Relaxed structures from a DFT study of these cases:
- MoCl5 adsorbed on a full inhibitor layer of butanoic acid (bound by nPrCOOH + NH2* → C4H7O2* + NH3; 4.3 per nm²) on amorphous Si3N4 with 4.3 NH2 and 4.3 NH per nm²
- the reaction N-H* + MoCl5 → N-MoCl4* + HCl at a full inhibitor layer of butanoic acid (bound by nPrCOOH + NH2* → C4H7O2* + NH3; 4.3 per nm²) on amorphous Si3N4 with 4.3 NH2 and 4.3 NH per nm²
- the reaction [C4H7O2]* + MoCl5 → Cl* + [C4H7O2]MoCl4 at a full inhibitor layer of butanoic acid (bound by nPrCOOH + NH2* → C4H7O2* + NH3; 4.3 per nm²) on amorphous Si3N4 with 4.3 NH2 and 4.3 NH per nm²
- MoCl5 adsorbed on a full inhibitor layer of butanoic acid (bound by nPrCOOH + NH2* → C4H7O2* + NH3; 4.3 per nm²), less one molecule per cell, on amorphous Si3N4 with 4.3 NH2 and 4.3 NH per nm²
- the reaction N-H* + MoCl5 → N-MoCl4* + HCl at a full inhibitor layer of butanoic acid (bound by nPrCOOH + NH2* → C4H7O2* + NH3; 4.3 per nm²), less one molecule per cell, on amorphous Si3N4 with 4.3 NH2 and 4.3 NH per nm²
- the reaction [C4H7O2]* + MoCl5 → Cl* + [C4H7O2]MoCl4 at a full inhibitor layer of butanoic acid (bound by nPrCOOH + NH2* → C4H7O2* + NH3; 4.3 per nm²), less one molecule per cell, on amorphous Si3N4 with 4.3 NH2 and 4.3 NH per nm²

They can include metastable forms and reference structures, such as a clean host or a free molecule. Learned potentials proposed many of the starting structures, and made any amorphous part.

A slab (C20Cl5H53MoN41O10Si31, net moment 1 μB), relaxed in r2SCAN+rVV10 with the first 39 atoms held:
161
Lattice="10.7284 0 0 0.5929 10.8538 0 0 0 27.5" pbc="T T F"
H 2.188 4.547 6
H 5.754 2.33 6.18
H 10.494 4.261 6.169
H 3.997 7.335 6.398
H 6.981 8.052 6.417
H 3.483 2.948 6.589
H 6.258 10.457 6.727
H 5.228 4.859 6.786
Si 1.007 4.577 6.898
H 1.956 8.568 7.009
H 10.335 1.802 7.178
N 3.734 6.919 7.282
Si 5.192 1.868 7.478
N 3.711 2.662 7.536
N 8.811 6.255 7.483
H 2.967 10.382 7.474
N 5.474 0.144 7.553
H 8.732 0.884 7.605
H 11.187 8.916 7.608
N 0.959 6.191 7.706
Si 7.428 7.49 7.714
N 8.138 0.096 7.828
Si 4.791 5.75 7.882
Si 2.231 7.385 7.867
N 10.335 8.554 8.019
N 1.193 3.546 8.275
Si 10.277 6.88 8.401
N 3.258 10.443 8.433
Si 10.619 2.415 8.501
N 6.178 6.616 8.522
Si 6.697 0.455 8.707
N 6.376 2.136 8.839
Si 2.889 3.427 8.774
Si 9.291 9.658 8.783
Si 8.696 4.95 8.914
N 7.897 8.588 8.904
N 9.094 3.269 8.985
N 3.942 4.813 9.137
N 2.371 7.853 9.543
Si 2.272 0.8 9.61
N 0.55 1.141 9.554
Si 3.473 9.257 9.633
Si 7.492 3.034 9.841
N 9.803 5.951 9.791
N 7.265 4.743 9.876
N 3.093 2.263 9.989
N 4.979 8.643 10.017
Si 6.642 8.923 10.038
Si 6.414 6.197 10.224
N 7.104 10.535 10.335
N 9.641 10.542 10.305
Si 3.917 5.091 10.828
N 3.437 10.56 10.803
Si 10.527 0.269 10.884
Si 1.959 7.07 11.106
N 7.019 7.593 11.093
N 4.992 6.296 11.223
N 2.282 5.338 11.264
N 7.78 2.486 11.475
Si 10.013 5.765 11.467
Si 8.424 10.348 11.511
Si 3.673 2.463 11.609
N 4.666 3.803 11.62
Si 4.703 7.942 11.642
N 0.97 9.686 11.589
N 11.103 7.065 11.743
N 10.489 4.127 11.905
N 3.031 8.003 12.135
N 4.752 1.27 12.183
N 10.496 1.368 12.248
Si 9.422 2.749 12.291
N 8.957 8.866 12.322
Si 4.388 10.715 12.262
Si 1.445 4.249 12.355
Si 10.631 8.587 12.41
Si 6.45 1.74 12.53
N 2.221 2.711 12.54
N 8.685 6.03 12.5
Si 7.923 7.524 12.512
H 4.912 4.116 12.557
N 5.275 9.283 12.605
Si 2.131 9.369 12.84
N 7.369 0.371 12.892
Si 1.284 1.404 13.183
N 2.937 10.845 13.291
H 8.761 5.527 13.393
H 5.617 9.191 13.552
H 7.883 10.67 13.743
O 6.27 2.821 13.797
O 9.024 2.771 13.907
O 1.381 4.965 13.88
O 7.064 7.516 13.945
N 0.837 8.835 13.856
O 3.603 5.207 14.06
C 2.493 5.333 14.535
H 3.911 7.731 14.644
H 0.893 8.194 14.633
O 0.842 1.755 14.73
C 5.721 2.42 14.979
C 9.062 3.529 14.995
O 9.058 4.744 14.964
C 7.361 8.144 15.118
O 5.343 1.286 15.16
O 7.718 9.296 15.158
H 9.413 0.738 15.631
H 4.875 4.196 15.646
C 3.65 7.975 15.675
H 2.768 8.617 15.668
H 7.733 1.162 15.81
C 1.745 1.796 15.768
O 2.472 2.74 15.923
H 6.598 4.127 15.851
C 2.212 5.896 15.896
H 1.279 6.466 15.866
H 2.445 10.596 15.931
C 5.686 3.536 15.974
H 4.463 8.558 16.111
H 7.885 6.414 16.154
H 6.19 6.793 16.229
C 8.716 1.291 16.266
C 9.097 2.765 16.293
C 7.184 7.246 16.303
H 1.997 5.025 16.525
H 4.257 6.073 16.484
C 3.367 6.706 16.466
C 1.667 0.572 16.619
H 10.12 2.888 16.674
H 0.623 0.447 16.925
H 8.471 3.321 16.998
H 6.286 9.75 17.264
H 3.631 0.733 17.443
C 5.489 3.079 17.411
H 4.465 2.725 17.529
H 3.138 6.959 17.504
H 6.136 2.219 17.607
C 7.418 7.93 17.642
H 8.407 8.395 17.615
H 9.027 10.5 17.64
C 8.686 0.706 17.672
C 2.616 0.544 17.804
Cl 0.631 8.548 17.777
C 6.369 8.968 18.022
H 9.651 0.806 18.176
Cl 10.15 5.624 18.229
H 5.386 8.506 18.152
H 3.204 10.382 18.212
H 7.945 1.211 18.297
H 6.812 4.551 18.315
H 5.121 5.048 18.262
C 5.783 4.191 18.41
H 7.458 7.155 18.413
H 2.222 2.559 18.516
C 2.238 1.536 18.897
H 6.63 9.45 18.967
H 1.247 1.312 19.301
H 5.648 3.845 19.437
Mo 10.871 7.217 19.645
H 2.947 1.5 19.726
Cl 2.323 7.217 20.173
Cl 9.517 8.789 20.453
Cl 10.443 5.803 21.418

A slab (C20Cl5H53MoN41O10Si31, net moment 1.3 μB), relaxed in r2SCAN+rVV10 with the first 39 atoms held:
161
Lattice="10.7284 0 0 0.5929 10.8538 0 0 0 27.5" pbc="T T F"
H 2.188 4.547 6
H 5.754 2.33 6.18
H 10.494 4.261 6.169
H 3.997 7.335 6.398
H 6.981 8.052 6.417
H 3.483 2.948 6.589
H 6.258 10.457 6.727
H 5.228 4.859 6.786
Si 1.007 4.577 6.898
H 1.956 8.568 7.009
H 10.335 1.802 7.178
N 3.734 6.919 7.282
Si 5.192 1.868 7.478
N 3.711 2.662 7.536
N 8.811 6.255 7.483
H 2.967 10.382 7.474
N 5.474 0.144 7.553
H 8.732 0.884 7.605
H 11.187 8.916 7.608
N 0.959 6.191 7.706
Si 7.428 7.49 7.714
N 8.138 0.096 7.828
Si 4.791 5.75 7.882
Si 2.231 7.385 7.867
N 10.335 8.554 8.019
N 1.193 3.546 8.275
Si 10.277 6.88 8.401
N 3.258 10.443 8.433
Si 10.619 2.415 8.501
N 6.178 6.616 8.522
Si 6.697 0.455 8.707
N 6.376 2.136 8.839
Si 2.889 3.427 8.774
Si 9.291 9.658 8.783
Si 8.696 4.95 8.914
N 7.897 8.588 8.904
N 9.094 3.269 8.985
N 3.942 4.813 9.137
N 2.371 7.853 9.543
Si 2.272 0.802 9.61
N 0.551 1.141 9.552
Si 3.474 9.26 9.636
Si 7.493 3.032 9.838
N 9.802 5.954 9.79
N 7.266 4.741 9.878
N 3.091 2.268 9.994
N 4.979 8.648 10.027
Si 6.642 8.921 10.037
Si 6.414 6.197 10.221
N 7.106 10.533 10.336
N 9.644 10.541 10.303
Si 3.915 5.094 10.829
N 3.43 10.565 10.804
Si 10.532 0.263 10.882
Si 1.959 7.07 11.11
N 7.024 7.589 11.084
N 4.993 6.296 11.223
N 2.282 5.336 11.272
N 7.777 2.475 11.469
Si 10.013 5.759 11.464
Si 8.428 10.342 11.507
Si 3.671 2.463 11.615
N 4.653 3.811 11.636
Si 4.701 7.941 11.646
N 0.97 9.68 11.592
N 11.104 7.059 11.749
N 10.482 4.111 11.87
N 3.031 8.002 12.14
N 4.754 1.269 12.18
N 10.5 1.36 12.245
Si 9.422 2.74 12.276
Si 1.431 4.236 12.343
N 8.963 8.86 12.315
Si 4.387 10.715 12.257
Si 10.635 8.581 12.417
Si 6.453 1.731 12.529
N 8.692 6.027 12.501
Si 7.929 7.52 12.501
N 2.22 2.707 12.551
H 4.932 4.122 12.563
N 5.274 9.283 12.612
Si 2.136 9.369 12.838
N 7.37 0.361 12.892
Si 1.284 1.395 13.189
N 2.944 10.84 13.299
H 8.731 5.509 13.389
H 5.518 9.174 13.587
O 6.272 2.823 13.791
H 7.927 10.673 13.751
O 9.028 2.764 13.889
O 1.284 4.929 13.865
O 7.021 7.495 13.901
N 0.849 8.832 13.862
O 3.442 5.447 14.214
C 2.29 5.436 14.591
H 0.913 8.192 14.638
O 0.816 1.711 14.736
C 5.669 2.454 14.957
C 8.959 3.504 14.987
O 8.891 4.719 14.967
C 7.219 8.125 15.086
O 5.295 1.321 15.152
O 7.875 9.133 15.194
H 9.362 0.725 15.531
H 4.722 4.207 15.577
H 7.668 1.094 15.67
C 1.673 1.829 15.798
H 6.451 4.229 15.789
H 0.784 6.36 15.762
H 5.51 7.153 15.826
H 2.918 7.82 15.8
O 2.421 2.764 15.903
C 5.568 3.596 15.917
C 1.802 5.982 15.901
C 8.629 1.225 16.167
C 6.507 7.415 16.195
H 2.539 10.677 16.24
C 8.963 2.709 16.267
H 7.025 6.454 16.306
C 2.721 7.021 16.526
H 1.694 5.116 16.566
H 9.965 2.849 16.696
H 3.689 6.558 16.729
H 6.065 10.18 16.722
C 1.527 0.693 16.764
H 0.461 0.475 16.864
H 8.299 3.227 16.965
H 4.611 9.247 17.087
H 4.444 2.607 17.435
C 5.377 3.164 17.362
C 5.631 9.462 17.419
H 8.964 10.344 17.426
C 8.556 0.559 17.536
C 6.457 8.184 17.504
H 6.178 2.477 17.649
H 1.181 8.103 17.614
Cl 9.402 5.922 17.772
C 2.133 7.599 17.804
H 7.476 8.423 17.821
H 3.272 1.022 17.961
H 9.478 0.69 18.109
C 2.196 0.907 18.113
H 7.748 0.979 18.141
H 4.515 5.02 18.082
H 6.274 4.941 18.228
C 5.354 4.356 18.308
H 6.04 7.521 18.269
H 2.809 8.322 18.264
H 1.825 3.033 18.356
H 5.563 9.946 18.396
H 1.942 6.812 18.538
H 2.657 10.848 18.7
C 1.641 2.097 18.887
H 0.563 2.004 19.044
H 5.258 4.037 19.347
H 2.108 2.177 19.87
Cl 8.741 3.657 19.935
Mo 9.302 5.914 20.006
Cl 9.899 8.156 20.016
Cl 0.488 5.395 21.043
Cl 7.394 6.38 21.064

A slab (C20Cl5H53MoN41O10Si31, net moment 1 μB), relaxed in r2SCAN+rVV10 with the first 39 atoms held:
161
Lattice="10.7284 0 0 0.5929 10.8538 0 0 0 27.5" pbc="T T F"
H 2.188 4.547 6
H 5.754 2.33 6.18
H 10.494 4.261 6.169
H 3.997 7.335 6.398
H 6.981 8.052 6.417
H 3.483 2.948 6.589
H 6.258 10.457 6.727
H 5.228 4.859 6.786
Si 1.007 4.577 6.898
H 1.956 8.568 7.009
H 10.335 1.802 7.178
N 3.734 6.919 7.282
Si 5.192 1.868 7.478
N 3.711 2.662 7.536
N 8.811 6.255 7.483
H 2.967 10.382 7.474
N 5.474 0.144 7.553
H 8.732 0.884 7.605
H 11.187 8.916 7.608
N 0.959 6.191 7.706
Si 7.428 7.49 7.714
N 8.138 0.096 7.828
Si 4.791 5.75 7.882
Si 2.231 7.385 7.867
N 10.335 8.554 8.019
N 1.193 3.546 8.275
Si 10.277 6.88 8.401
N 3.258 10.443 8.433
Si 10.619 2.415 8.501
N 6.178 6.616 8.522
Si 6.697 0.455 8.707
N 6.376 2.136 8.839
Si 2.889 3.427 8.774
Si 9.291 9.658 8.783
Si 8.696 4.95 8.914
N 7.897 8.588 8.904
N 9.094 3.269 8.985
N 3.942 4.813 9.137
N 2.371 7.853 9.543
Si 2.272 0.801 9.611
N 0.552 1.143 9.555
Si 3.474 9.258 9.634
Si 7.492 3.035 9.836
N 9.803 5.953 9.791
N 7.265 4.742 9.875
N 3.091 2.267 9.993
N 4.978 8.643 10.021
Si 6.641 8.92 10.037
Si 6.415 6.198 10.224
N 7.106 10.534 10.335
N 9.647 10.546 10.299
Si 3.916 5.093 10.83
N 3.433 10.562 10.804
Si 10.535 0.263 10.884
Si 1.954 7.071 11.111
N 7.025 7.591 11.089
N 4.994 6.294 11.226
N 2.282 5.337 11.273
N 7.772 2.485 11.472
Si 10.011 5.759 11.465
Si 8.432 10.338 11.498
Si 3.668 2.462 11.614
N 4.653 3.809 11.643
Si 4.698 7.94 11.644
N 0.972 9.679 11.591
N 11.099 7.061 11.752
N 10.484 4.113 11.874
N 3.029 7.998 12.144
N 4.752 1.268 12.174
N 10.497 1.361 12.251
Si 9.422 2.745 12.283
Si 1.432 4.24 12.348
N 8.96 8.869 12.314
Si 4.387 10.711 12.259
Si 10.632 8.585 12.423
Si 6.447 1.737 12.515
N 8.681 6.013 12.496
Si 7.941 7.516 12.501
N 2.219 2.707 12.554
H 4.89 4.127 12.581
N 5.272 9.28 12.607
Si 2.133 9.368 12.845
N 7.38 0.374 12.876
Si 1.285 1.393 13.188
N 2.945 10.841 13.299
H 8.737 5.517 13.397
H 5.578 9.147 13.562
H 7.927 10.72 13.747
O 6.257 2.776 13.825
O 9.035 2.777 13.896
O 1.295 4.93 13.873
O 7.03 7.595 13.909
N 0.839 8.845 13.861
O 3.486 5.289 14.203
C 2.343 5.332 14.609
H 0.868 8.209 14.642
O 0.838 1.714 14.742
C 5.705 2.29 14.967
C 8.933 3.522 14.993
O 8.78 4.725 14.976
O 5.413 1.119 15.089
C 7.629 7.734 15.123
H 3.456 7.989 15.14
O 8.827 7.807 15.249
H 9.428 0.777 15.487
H 4.598 3.869 15.744
H 7.738 1.077 15.811
C 1.682 1.778 15.815
H 6.323 4.082 15.917
H 0.986 6.365 15.866
O 2.354 2.754 16.026
C 5.522 3.342 16.013
C 1.919 5.8 15.969
H 5.849 7.059 16.018
H 6.097 8.786 16.079
C 8.745 1.241 16.2
C 6.609 7.822 16.215
C 3.158 7.99 16.194
C 9.027 2.737 16.275
H 2.222 8.544 16.288
H 3.053 10.773 16.282
H 0.728 0.008 16.507
H 1.647 4.885 16.504
H 10.047 2.912 16.647
H 3.937 6.025 16.626
C 1.657 0.556 16.678
C 2.994 6.571 16.714
H 3.914 8.535 16.758
H 8.382 3.238 17.002
H 4.637 2.011 17.422
C 5.421 2.769 17.417
H 9.32 10.348 17.478
C 8.859 0.575 17.565
C 7.175 7.709 17.617
H 6.352 2.251 17.666
H 7.698 6.752 17.71
H 2.752 6.6 17.779
H 7.93 8.485 17.758
H 9.834 0.758 18.021
C 1.888 0.849 18.156
H 8.105 0.95 18.261
H 2.845 1.362 18.277
H 4.164 4.318 18.256
Cl 10.574 7.571 18.276
H 5.896 4.625 18.44
H 1.126 1.554 18.503
C 5.129 3.845 18.451
H 5.316 7.08 18.557
C 6.099 7.831 18.686
H 5.624 8.816 18.655
H 3.208 9.727 18.701
H 1.474 9.938 18.92
C 2.44 10.442 19.006
Cl 8.989 4.931 19.427
H 5.097 3.431 19.46
Cl 1.376 4.24 19.462
H 6.521 7.698 19.683
Mo 10.936 6.109 19.904
H 2.601 10.67 20.06
Cl 2.189 7.135 20.531
Cl 10.146 6.468 21.969

A slab (C20H53N41O10Si31), relaxed in r2SCAN+rVV10 with the first 39 atoms held:
155
Lattice="10.7284 0 0 0.5929 10.8538 0 0 0 27.5" pbc="T T F"
H 2.188 4.547 6
H 5.754 2.33 6.18
H 10.494 4.261 6.169
H 3.997 7.335 6.398
H 6.981 8.052 6.417
H 3.483 2.948 6.589
H 6.258 10.457 6.727
H 5.228 4.859 6.786
Si 1.007 4.577 6.898
H 1.956 8.568 7.009
H 10.335 1.802 7.178
N 3.734 6.919 7.282
Si 5.192 1.868 7.478
N 3.711 2.662 7.536
N 8.811 6.255 7.483
H 2.967 10.382 7.474
N 5.474 0.144 7.553
H 8.732 0.884 7.605
H 11.187 8.916 7.608
N 0.959 6.191 7.706
Si 7.428 7.49 7.714
N 8.138 0.096 7.828
Si 4.791 5.75 7.882
Si 2.231 7.385 7.867
N 10.335 8.554 8.019
N 1.193 3.546 8.275
Si 10.277 6.88 8.401
N 3.258 10.443 8.433
Si 10.619 2.415 8.501
N 6.178 6.616 8.522
Si 6.697 0.455 8.707
N 6.376 2.136 8.839
Si 2.889 3.427 8.774
Si 9.291 9.658 8.783
Si 8.696 4.95 8.914
N 7.897 8.588 8.904
N 9.094 3.269 8.985
N 3.942 4.813 9.137
N 2.371 7.853 9.543
Si 2.269 0.799 9.612
N 0.548 1.144 9.555
Si 3.479 9.262 9.637
Si 7.493 3.034 9.839
N 9.804 5.951 9.791
N 7.27 4.742 9.884
N 3.088 2.265 9.992
N 4.977 8.646 10.025
Si 6.635 8.923 10.033
Si 6.413 6.197 10.216
N 7.103 10.535 10.334
N 9.642 10.542 10.306
Si 3.921 5.089 10.828
N 3.419 10.566 10.808
Si 10.528 0.268 10.882
Si 1.962 7.068 11.103
N 7.019 7.592 11.09
N 4.997 6.29 11.229
N 2.287 5.334 11.271
N 7.78 2.48 11.475
Si 10.013 5.763 11.463
Si 8.422 10.345 11.507
Si 3.673 2.459 11.609
N 4.662 3.801 11.629
Si 4.708 7.941 11.634
N 0.966 9.686 11.592
N 11.105 7.06 11.743
N 10.488 4.122 11.896
N 3.033 7.996 12.138
N 4.751 1.266 12.186
N 10.497 1.365 12.252
Si 9.422 2.747 12.283
Si 1.442 4.242 12.35
N 8.958 8.863 12.326
Si 4.384 10.711 12.254
Si 10.633 8.582 12.406
Si 6.45 1.732 12.525
N 2.223 2.708 12.548
N 8.689 6.029 12.502
Si 7.923 7.522 12.505
H 4.915 4.115 12.563
N 5.273 9.28 12.612
Si 2.135 9.364 12.829
N 7.372 0.368 12.894
Si 1.287 1.395 13.181
N 2.938 10.837 13.302
H 8.768 5.528 13.395
H 5.562 9.182 13.576
H 7.872 10.657 13.736
O 6.271 2.812 13.799
O 9.024 2.781 13.903
O 1.35 4.953 13.879
O 7.059 7.507 13.942
N 0.847 8.813 13.856
O 3.561 5.212 14.16
C 2.428 5.323 14.579
H 0.94 8.098 14.561
O 0.852 1.755 14.735
H 3.864 7.698 14.807
C 5.729 2.415 14.98
C 9.079 3.528 14.993
O 9.09 4.744 14.978
C 7.368 8.114 15.116
O 5.349 1.284 15.172
O 7.748 9.259 15.176
H 9.442 0.747 15.571
H 4.905 4.21 15.644
H 7.76 1.142 15.782
C 1.743 1.778 15.776
C 3.547 7.934 15.825
H 2.675 8.589 15.768
H 2.563 10.588 15.81
H 6.625 4.108 15.863
C 2.073 5.873 15.935
H 1.15 6.456 15.85
O 2.418 2.747 16
C 5.701 3.533 15.976
H 7.814 6.328 16.098
C 8.747 1.273 16.228
H 6.152 6.819 16.248
C 9.111 2.75 16.284
C 7.179 7.201 16.291
H 4.342 8.501 16.311
H 1.809 4.996 16.535
C 1.735 0.501 16.554
H 4.081 6.016 16.648
C 3.201 6.661 16.585
H 10.129 2.88 16.675
H 0.7 0.299 16.852
H 8.47 3.289 16.989
H 6.427 9.704 17.331
H 3.702 0.688 17.362
C 5.487 3.071 17.409
H 4.452 2.746 17.52
C 8.746 0.653 17.619
H 6.107 2.19 17.6
H 2.915 6.902 17.613
C 7.504 7.839 17.634
H 8.509 8.264 17.579
H 9.123 10.44 17.564
C 2.699 0.45 17.727
H 9.71 0.783 18.12
C 6.511 8.909 18.075
H 3.331 10.271 18.087
H 5.519 8.477 18.232
H 7.989 1.114 18.259
H 6.853 4.483 18.342
H 5.186 5.047 18.269
C 5.809 4.163 18.421
H 7.544 7.045 18.386
H 2.271 2.413 18.545
C 2.312 1.374 18.875
H 6.823 9.365 19.017
H 1.33 1.109 19.278
H 5.645 3.816 19.442
H 3.033 1.311 19.692

A slab (C20H53N41O10Si31), relaxed in r2SCAN+rVV10 with the first 39 atoms held:
155
Lattice="10.7284 0 0 0.5929 10.8538 0 0 0 27.5" pbc="T T F"
H 2.188 4.547 6
H 5.754 2.33 6.18
H 10.494 4.261 6.169
H 3.997 7.335 6.398
H 6.981 8.052 6.417
H 3.483 2.948 6.589
H 6.258 10.457 6.727
H 5.228 4.859 6.786
Si 1.007 4.577 6.898
H 1.956 8.568 7.009
H 10.335 1.802 7.178
N 3.734 6.919 7.282
Si 5.192 1.868 7.478
N 3.711 2.662 7.536
N 8.811 6.255 7.483
H 2.967 10.382 7.474
N 5.474 0.144 7.553
H 8.732 0.884 7.605
H 11.187 8.916 7.608
N 0.959 6.191 7.706
Si 7.428 7.49 7.714
N 8.138 0.096 7.828
Si 4.791 5.75 7.882
Si 2.231 7.385 7.867
N 10.335 8.554 8.019
N 1.193 3.546 8.275
Si 10.277 6.88 8.401
N 3.258 10.443 8.433
Si 10.619 2.415 8.501
N 6.178 6.616 8.522
Si 6.697 0.455 8.707
N 6.376 2.136 8.839
Si 2.889 3.427 8.774
Si 9.291 9.658 8.783
Si 8.696 4.95 8.914
N 7.897 8.588 8.904
N 9.094 3.269 8.985
N 3.942 4.813 9.137
N 2.371 7.853 9.543
Si 2.27 0.8 9.611
N 0.551 1.143 9.554
Si 3.479 9.262 9.636
Si 7.492 3.037 9.83
N 9.802 5.954 9.794
N 7.268 4.742 9.88
N 3.087 2.268 9.997
N 4.977 8.645 10.025
Si 6.636 8.919 10.036
Si 6.413 6.197 10.216
N 7.107 10.533 10.336
N 9.649 10.544 10.297
Si 3.917 5.091 10.828
N 3.422 10.568 10.806
Si 10.535 0.261 10.881
Si 1.954 7.071 11.108
N 7.026 7.588 11.09
N 4.996 6.291 11.227
N 2.281 5.334 11.268
N 7.773 2.483 11.464
Si 10.008 5.763 11.467
Si 8.434 10.335 11.493
Si 3.666 2.46 11.617
N 4.654 3.803 11.638
Si 4.697 7.939 11.634
N 0.971 9.679 11.594
N 11.1 7.059 11.761
N 10.483 4.117 11.881
N 3.029 7.995 12.144
N 4.75 1.267 12.19
N 10.494 1.363 12.247
Si 9.419 2.747 12.274
Si 1.433 4.239 12.342
N 8.965 8.869 12.313
Si 4.384 10.709 12.252
Si 10.636 8.584 12.431
Si 6.453 1.735 12.502
N 8.677 6.013 12.506
Si 7.941 7.519 12.499
N 2.214 2.704 12.562
H 4.895 4.124 12.573
N 5.267 9.278 12.606
Si 2.139 9.368 12.84
N 7.388 0.376 12.871
Si 1.281 1.385 13.183
N 2.949 10.84 13.309
H 8.785 5.554 13.419
H 5.544 9.138 13.568
H 7.928 10.731 13.745
O 6.253 2.782 13.811
O 8.998 2.795 13.879
O 1.322 4.944 13.871
O 7.057 7.659 13.927
N 0.853 8.85 13.867
O 3.531 5.254 14.101
C 2.403 5.364 14.535
O 0.781 1.655 14.741
H 0.871 8.23 14.661
C 5.779 2.284 14.972
C 8.932 3.524 14.989
O 8.922 4.735 15.013
C 7.703 7.958 15.08
O 5.637 1.092 15.156
O 8.902 7.868 15.193
H 4.555 3.845 15.588
H 3.377 7.672 15.629
C 1.567 1.819 15.833
H 1.11 6.496 15.79
H 6.43 9.461 15.798
H 6.241 4.117 15.93
C 2.073 5.983 15.862
O 2.331 2.742 15.951
C 5.457 3.352 15.968
H 9.643 1.92 16.138
H 5.868 7.835 16.128
C 6.762 8.469 16.135
H 7.927 2.075 16.154
C 8.849 2.664 16.219
H 4.111 6.297 16.419
C 3.19 6.883 16.368
H 2.543 10.748 16.537
H 1.905 5.147 16.552
H 0.314 0.411 16.825
C 1.352 0.754 16.872
H 4.55 1.96 17.291
C 5.228 2.811 17.367
H 8.317 9.133 17.443
C 8.922 3.433 17.527
H 9.829 4.046 17.529
H 8.367 6.621 17.454
C 7.393 8.554 17.516
H 8.088 4.137 17.585
C 2.875 7.493 17.724
H 1.975 8.111 17.679
H 6.168 2.42 17.767
H 3.67 4.184 17.947
C 7.691 7.181 18.103
H 3.697 8.122 18.074
H 6.771 6.6 18.214
H 6.72 9.11 18.175
C 1.747 1.189 18.276
H 2.81 1.431 18.294
C 4.651 3.861 18.303
H 5.296 4.742 18.362
H 1.226 2.121 18.517
H 2.706 6.717 18.474
H 9.746 1.799 18.692
C 8.912 2.501 18.731
H 7.995 1.91 18.771
H 8.154 7.261 19.088
H 2.589 10.066 19.133
C 1.431 0.127 19.319
H 4.531 3.471 19.315
H 0.963 10.717 19.311
H 8.989 3.058 19.667
H 1.679 0.475 20.324
